Relaxed crystal structures

MgIn2Se2S2 (Imma), relaxed in r2SCAN+rVV10:
{"group": "Imma", "cell": {"a": 7.737, "b": 7.739, "c": 11.069}, "sites": [["In", "4e", 0, 0.25, 0.0989], ["Mg", "4b", 0, 0, 0.5], ["In", "4d", 0.25, 0.25, 0.75], ["Se", "8h", 0, 0.9958, 0.2553], ["S", "8i", 0.2762, 0.25, 0.9867]]}

MgIn2Se2S2 (Imma), relaxed in r2SCAN+rVV10:
{"group": "Imma", "cell": {"a": 7.924, "b": 7.744, "c": 10.794}, "sites": [["In", "4e", 0, 0.25, 0.1313], ["Mg", "4b", 0, 0, 0.5], ["In", "4d", 0.25, 0.25, 0.75], ["S", "8h", 0, 0.9812, 0.2615], ["Se", "8i", 0.2694, 0.25, 0.9981]]}

MgIn10Se10S6 (R-3m), relaxed in r2SCAN+rVV10:
{"group": "R-3m", "cell": {"a": 7.858, "c": 37.836}, "sites": [["Mg", "3a", 0, 0, 0], ["In", "18h", 0.5017, 0.4983, 0.2492], ["In", "6c", 0, 0, 0.1983], ["In", "6c", 0, 0, 0.3065], ["S", "18h", 0.8473, 0.1527, 0.0427], ["Se", "18h", 0.8512, 0.1488, 0.5406], ["Se", "6c", 0, 0, 0.1244], ["Se", "6c", 0, 0, 0.3754]]}

MgIn10Se10S6 (P2/m), relaxed in r2SCAN+rVV10:
{"group": "P2/m", "cell": {"a": 7.778, "b": 7.899, "c": 10.97, "beta": 91.69}, "sites": [["Mg", "1f", 0, 0.5, 0.5], ["In", "1d", 0.5, 0, 0], ["In", "1h", 0.5, 0.5, 0.5], ["In", "4o", 0.2228, 0.2512, 0.2467], ["In", "2m", 0.2485, 0, 0.5993], ["In", "2n", 0.7417, 0.5, 0.1112], ["Se", "4o", 0.2295, 0.22, 0.0027], ["Se", "2m", -0.0101, 0, 0.2441], ["Se", "2m", 0.4769, 0, 0.2544], ["Se", "2n", 0.4759, 0.5, 0.2554], ["S", "4o", 0.2455, 0.2766, 0.4871], ["S", "2n", -0.0004, 0.5, 0.2617]]}

MgIn10Se10S6 (Pnnm), relaxed in r2SCAN+rVV10:
{"group": "Pnnm", "cell": {"a": 15.529, "b": 10.993, "c": 7.892}, "sites": [["Mg", "2d", 0, 0.5, 0.5], ["In", "4g", 0.2455, -0.011, 0], ["In", "8h", 0.1117, 0.2424, 0.2535], ["In", "4g", 0.1244, 0.5929, 0], ["In", "4g", 0.629, 0.6175, 0], ["Se", "8h", 0.1127, -0.0015, 0.2216], ["Se", "4g", 0.9953, 0.2466, 0], ["Se", "4g", 0.2375, 0.2385, 0], ["Se", "4g", 0.2606, 0.741, 0], ["S", "8h", 0.1245, 0.4819, 0.2774], ["S", "4g", 0.4998, 0.2366, 0]]}

MgIn10Se8S8 (R-3m), relaxed in r2SCAN+rVV10:
{"group": "R-3m", "cell": {"a": 7.829, "c": 37.413}, "sites": [["Mg", "3a", 0, 0, 0], ["In", "18h", 0.5031, 0.4969, 0.2481], ["In", "6c", 0, 0, 0.1941], ["In", "6c", 0, 0, 0.3064], ["S", "18h", 0.8476, 0.1524, 0.0431], ["Se", "18h", 0.8506, 0.1494, 0.5394], ["S", "6c", 0, 0, 0.1229], ["Se", "6c", 0, 0, 0.3761]]}

MgIn10Se8S8 (R-3m), relaxed in r2SCAN:
{"group": "R-3m", "cell": {"a": 7.851, "c": 37.562}, "sites": [["Mg", "3a", 0, 0, 0], ["In", "18h", 0.5032, 0.4968, 0.2482], ["In", "6c", 0, 0, 0.194], ["In", "6c", 0, 0, 0.3065], ["S", "18h", 0.8477, 0.1523, 0.0431], ["Se", "18h", 0.8502, 0.1498, 0.5398], ["S", "6c", 0, 0, 0.1227], ["Se", "6c", 0, 0, 0.3761]]}

MgIn10Se10S6 (R3m), relaxed in r2SCAN+rVV10:
{"group": "R3m", "cell": {"a": 7.902, "c": 37.604}, "sites": [["Mg", "3a", 0, 0, 0.3131], ["In", "3a", 0, 0, -0.0047], ["In", "9b", 0.5047, 0.4953, 0.2482], ["In", "9b", 0.5038, 0.4962, 0.7545], ["In", "3a", 0, 0, 0.1943], ["In", "3a", 0, 0, 0.8069], ["In", "3a", 0, 0, 0.6897], ["S", "9b", 0.156, 0.844, 0.9565], ["Se", "9b", 0.847, 0.153, 0.044], ["S", "3a", 0, 0, 0.3802], ["Se", "3a", 0, 0, 0.6217], ["Se", "9b", 0.8494, 0.1506, 0.5406], ["Se", "9b", 0.1502, 0.8498, 0.4633], ["S", "3a", 0, 0, 0.1233], ["S", "3a", 0, 0, 0.8775]]}

MgIn10Se10S6 (C2/m), relaxed in r2SCAN+rVV10:
{"group": "C2/m", "cell": {"a": 13.703, "b": 7.856, "c": 13.326, "beta": 110.09}, "sites": [["Mg", "2a", 0, 0, 0], ["In", "4i", 0.7521, 0, 0.7441], ["In", "8j", 0.9957, 0.7522, 0.7405], ["In", "4i", 0.1928, 0, 0.5827], ["In", "4i", 0.3176, 0, 0.9224], ["Se", "4i", 0.885, 0, 0.1281], ["S", "8j", 0.1164, 0.7728, 0.1309], ["Se", "4i", 0.3872, 0, 0.6169], ["Se", "8j", 0.6148, 0.778, 0.617], ["S", "4i", 0.123, 0, 0.3696], ["Se", "4i", 0.3774, 0, 0.1309]]}

In2Se2S (P3m1), relaxed in r2SCAN+rVV10:
{"group": "P3m1", "cell": {"a": 7.874, "c": 19.045}, "sites": [["In", "1b", "1/3", "2/3", 0.055], ["In", "1c", "2/3", "1/3", 0.9522], ["In", "3d", 0.8407, 0.1593, 0.1564], ["In", "1b", "1/3", "2/3", 0.2836], ["In", "1c", "2/3", "1/3", 0.3436], ["In", "3d", 0.5057, 0.4943, 0.4941], ["In", "1b", "1/3", "2/3", 0.6637], ["In", "1c", "2/3", "1/3", 0.7199], ["In", "1a", 0, 0, 0.6156], ["In", "3d", 0.1703, 0.8297, 0.8376], ["S", "1b", "1/3", "2/3", 0.9076], ["S", "1c", "2/3", "1/3", 0.087], ["S", "3d", 0.4855, 0.5145, 0.7522], ["S", "3d", 0.1805, 0.8195, 0.5791], ["Se", "3d", 0.1507, 0.8493, 0.0683], ["Se", "3d", 0.8479, 0.1521, 0.9161], ["Se", "1a", 0, 0, 0.2388], ["Se", "3d", 0.5141, 0.4859, 0.2434], ["Se", "3d", 0.8346, 0.1654, 0.42], ["Se", "1b", "1/3", "2/3", 0.4218], ["Se", "1c", "2/3", "1/3", 0.5849], ["Se", "1a", 0, 0, 0.7525]]}

MgIn10Se10S6 (R3m), relaxed in r2SCAN:
{"group": "R3m", "cell": {"a": 7.841, "c": 38.739}, "sites": [["Mg", "3a", 0, 0, -0.0023], ["In", "3a", 0, 0, 0.5085], ["In", "9b", 0.4954, 0.5046, 0.249], ["In", "9b", 0.4929, 0.5071, 0.7479], ["In", "3a", 0, 0, 0.8113], ["In", "3a", 0, 0, 0.3053], ["In", "3a", 0, 0, 0.6916], ["S", "9b", 0.8457, 0.1543, 0.0406], ["S", "9b", 0.1524, 0.8476, 0.9569], ["Se", "9b", 0.8323, 0.1677, 0.5443], ["Se", "9b", 0.1528, 0.8472, 0.4563], ["Se", "3a", 0, 0, 0.1207], ["Se", "3a", 0, 0, 0.8784], ["Se", "3a", 0, 0, 0.3757], ["Se", "3a", 0, 0, 0.6252]]}

MgIn10Se10S6 (Cm), relaxed in r2SCAN:
{"group": "Cm", "cell": {"a": 13.71, "b": 7.903, "c": 13.641, "beta": 109.59}, "sites": [["Mg", "2a", 0.9978, 0, 0.9939], ["In", "2a", 0.5051, 0, 0.5199], ["In", "2a", 0.7366, 0, 0.7324], ["In", "4b", 0.9977, 0.7393, 0.7335], ["In", "2a", 0.2497, 0, 0.2599], ["In", "4b", 0.504, 0.742, 0.2577], ["In", "2a", 0.8223, 0, 0.4385], ["In", "2a", 0.3075, 0, 0.9248], ["In", "2a", 0.6869, 0, 0.0657], ["Se", "2a", 0.8869, 0, 0.1271], ["Se", "4b", 0.1197, 0.7701, 0.1273], ["Se", "2a", 0.1069, 0, 0.8639], ["Se", "4b", 0.8776, 0.229, 0.8633], ["S", "2a", 0.3844, 0, 0.6261], ["S", "4b", 0.6196, 0.7644, 0.6265], ["Se", "2a", 0.6173, 0, 0.3773], ["S", "4b", 0.3829, 0.2311, 0.375], ["Se", "2a", 0.1249, 0, 0.374], ["S", "2a", 0.8786, 0, 0.632], ["Se", "2a", 0.3793, 0, 0.1394], ["Se", "2a", 0.6218, 0, 0.8658]]}

MgIn10Se10S6 (R3m), relaxed in r2SCAN+rVV10:
{"group": "R3m", "cell": {"a": 7.889, "c": 38.4}, "sites": [["Mg", "3a", 0, 0, 0.9972], ["In", "3a", 0, 0, 0.508], ["In", "9b", 0.4914, 0.5086, 0.2458], ["In", "9b", 0.496, 0.504, 0.7501], ["In", "3a", 0, 0, 0.8149], ["In", "3a", 0, 0, 0.312], ["In", "3a", 0, 0, 0.6842], ["Se", "9b", 0.844, 0.156, 0.0403], ["Se", "9b", 0.1546, 0.8454, 0.9554], ["S", "9b", 0.8421, 0.1579, 0.5432], ["Se", "9b", 0.1542, 0.8458, 0.4583], ["Se", "3a", 0, 0, 0.122], ["S", "3a", 0, 0, 0.8794], ["S", "3a", 0, 0, 0.3799], ["S", "3a", 0, 0, 0.6203]]}
